Relaxed crystal structures

ScSn2 (I41/amd), relaxed in r2SCAN:
{"group": "I4_1/amd", "origin": 1, "cell": {"a": 4.241, "c": 31.386}, "sites": [["Sc", "8e", 0, 0, 0.1741], ["Sn", "4a", 0, 0, 0], ["Sn", "4b", 0, 0, 0.5], ["Sn", "8e", 0, 0, 0.3424]]}

NbCoSn (F-43m), relaxed in r2SCAN:
{"group": "F-43m", "cell": {"a": 5.93}, "sites": [["Nb", "4a", 0, 0, 0], ["Sn", "4b", 0.5, 0.5, 0.5], ["Co", "4c", 0.25, 0.25, 0.25]]}

TiCoSn (F-43m), relaxed in r2SCAN:
{"group": "F-43m", "cell": {"a": 5.935}, "sites": [["Ti", "4a", 0, 0, 0], ["Sn", "4b", 0.5, 0.5, 0.5], ["Co", "4c", 0.25, 0.25, 0.25]]}

Nb2CoNiSn2 (P-4m2), relaxed in r2SCAN:
{"group": "P-4m2", "cell": {"a": 4.207, "c": 5.958}, "sites": [["Co", "1a", 0, 0, 0], ["Ni", "1c", 0.5, 0.5, 0.5], ["Nb", "2g", 0, 0.5, 0.2378], ["Sn", "2g", 0, 0.5, 0.743]]}

Sr5Sn3 (I4/mcm), relaxed in r2SCAN:
{"group": "I4/mcm", "cell": {"a": 8.609, "c": 16.437}, "sites": [["Sr", "4c", 0, 0, 0], ["Sr", "16l", 0.1787, 0.6787, 0.1401], ["Sn", "4a", 0, 0, 0.25], ["Sn", "8h", 0.3803, 0.8803, 0]]}

ScZrSn4 (I41md), relaxed in r2SCAN:
{"group": "I4_1md", "cell": {"a": 4.191, "c": 31.896}, "sites": [["Sc", "4a", 0, 0, 0.174], ["Zr", "4a", 0, 0, 0.822], ["Sn", "4a", 0, 0, -0.0016], ["Sn", "4a", 0, 0, 0.4986], ["Sn", "4a", 0, 0, 0.3412], ["Sn", "4a", 0, 0, 0.6558]]}

LuZrSn4 (I41md), relaxed in r2SCAN:
{"group": "I4_1md", "cell": {"a": 4.226, "c": 32.288}, "sites": [["Lu", "4a", 0, 0, 0.1735], ["Zr", "4a", 0, 0, 0.8215], ["Sn", "4a", 0, 0, -0.001], ["Sn", "4a", 0, 0, 0.4991], ["Sn", "4a", 0, 0, 0.3396], ["Sn", "4a", 0, 0, 0.6533]]}

LuHfSn4 (I41md), relaxed in r2SCAN:
{"group": "I4_1md", "cell": {"a": 4.22, "c": 32.074}, "sites": [["Lu", "4a", 0, 0, 0.1735], ["Hf", "4a", 0, 0, 0.8216], ["Sn", "4a", 0, 0, -0.0006], ["Sn", "4a", 0, 0, 0.4996], ["Sn", "4a", 0, 0, 0.339], ["Sn", "4a", 0, 0, 0.6531]]}

Lu2Sn3Ge (I41md), relaxed in r2SCAN:
{"group": "I4_1md", "cell": {"a": 4.212, "c": 32.074}, "sites": [["Lu", "4a", 0, 0, 0.1733], ["Lu", "4a", 0, 0, 0.8263], ["Sn", "4a", 0, 0, 0.0001], ["Sn", "4a", 0, 0, 0.5], ["Ge", "4a", 0, 0, 0.3449], ["Sn", "4a", 0, 0, 0.6539]]}

LuSnGe (Cmcm), relaxed in r2SCAN:
{"group": "Cmcm", "cell": {"a": 4.189, "b": 15.982, "c": 4.016}, "sites": [["Lu", "4c", 0, 0.0941, 0.25], ["Sn", "4c", 0, 0.7454, 0.25], ["Ge", "4c", 0, 0.4461, 0.25]]}

Lu2Sn3Ge (Pmma), relaxed in r2SCAN:
{"group": "Pmma", "cell": {"a": 4.148, "b": 4.26, "c": 16.143}, "sites": [["Lu", "2e", 0.25, 0, 0.0908], ["Lu", "2f", 0.25, 0.5, 0.6042], ["Sn", "2e", 0.25, 0, 0.7532], ["Sn", "2f", 0.25, 0.5, 0.2393], ["Sn", "2e", 0.25, 0, 0.4366], ["Ge", "2f", 0.25, 0.5, 0.9467]]}

Lu2Sn3Ge (P21/m), relaxed in r2SCAN:
{"group": "P2_1/m", "cell": {"a": 8.585, "b": 4.128, "c": 8.309, "beta": 105.09}, "sites": [["Lu", "2e", 0.2832, 0.25, 0.1928], ["Lu", "2e", 0.8135, 0.25, 0.1915], ["Sn", "2e", 0.1235, 0.25, 0.4978], ["Sn", "2e", 0.6242, 0.25, 0.4959], ["Sn", "2e", 0.4676, 0.25, 0.8701], ["Ge", "2e", 0.9729, 0.25, 0.892]]}
